Relaxed point defects in Ba6Bi3O2 (I4/mmm)

Each is one defect in a periodic cell, named by the atoms that it adds and removes. Nearby atoms may have rearranged, and its site needn't be the most stable one. Unless it was free, the lattice is the bulk crystal's, which may come from another functional.

One Ba vacancy (Ba29Bi15O10), relaxed in r2SCAN+rVV10:
54
Lattice="5.301 10.6019 0 10.6019 -5.301 0 18.5533 -13.2524 -14.202" pbc="T T T"
Bi 23.828 -7.995 -14.195
Bi 29.174 -7.912 -14.192
Ba 26.717 -13.552 -11.793
Ba 20.994 -12.953 -11.792
Ba 24.087 -10.692 -11.76
Ba 21.073 -8.283 -11.788
Ba 18.678 -5.295 -11.799
Ba 23.73 -5.309 -11.801
Ba 28.923 -5.21 -11.762
Ba 21.335 -2.315 -11.793
Ba 26.505 -7.953 -11.741
O 26.637 -10.574 -11.162
O 21.204 -5.308 -11.182
O 26.373 -5.331 -11.164
O 15.524 -10.573 -11.123
O 21.584 -10.631 -11.121
Bi 13.253 -7.953 -9.195
Bi 18.591 -7.959 -9.153
Bi 23.86 -7.979 -9.212
Bi 18.548 -2.623 -9.212
Bi 23.817 -2.646 -9.161
Ba 21.204 -10.616 -8.665
Ba 15.982 -5.348 -8.692
Ba 21.204 -5.301 -8.727
Ba 15.823 0.046 -8.694
Ba 21.205 0.012 -8.667
Ba 13.256 -7.957 -5.53
Ba 18.573 -7.949 -5.517
Ba 13.241 -2.663 -5.538
Ba 18.547 -2.637 -5.536
Ba 13.244 2.657 -5.534
Bi 10.607 -5.307 -4.974
Bi 15.907 -5.303 -4.983
Bi 10.598 0.005 -4.988
Bi 15.906 0.005 -4.982
Bi 21.192 0.001 -4.973
O 13.252 -2.656 -3.011
O 7.955 -2.646 -2.99
O 18.554 2.642 -2.999
O 7.948 2.661 -3.006
O 13.249 2.652 -3.007
Ba 13.259 0.003 -2.469
Ba 13.245 5.297 -2.456
Ba 13.259 -5.316 -2.447
Ba 10.606 -2.651 -2.405
Ba 15.891 -2.655 -2.446
Ba 5.314 -2.645 -2.437
Ba 7.948 0.015 -2.447
Ba 15.899 2.631 -2.449
Ba 10.6 2.672 -2.449
Ba 7.949 5.304 -2.414
Bi 10.629 0.018 -0.08
Bi 15.882 5.283 -0.077
Bi 5.303 0.003 0
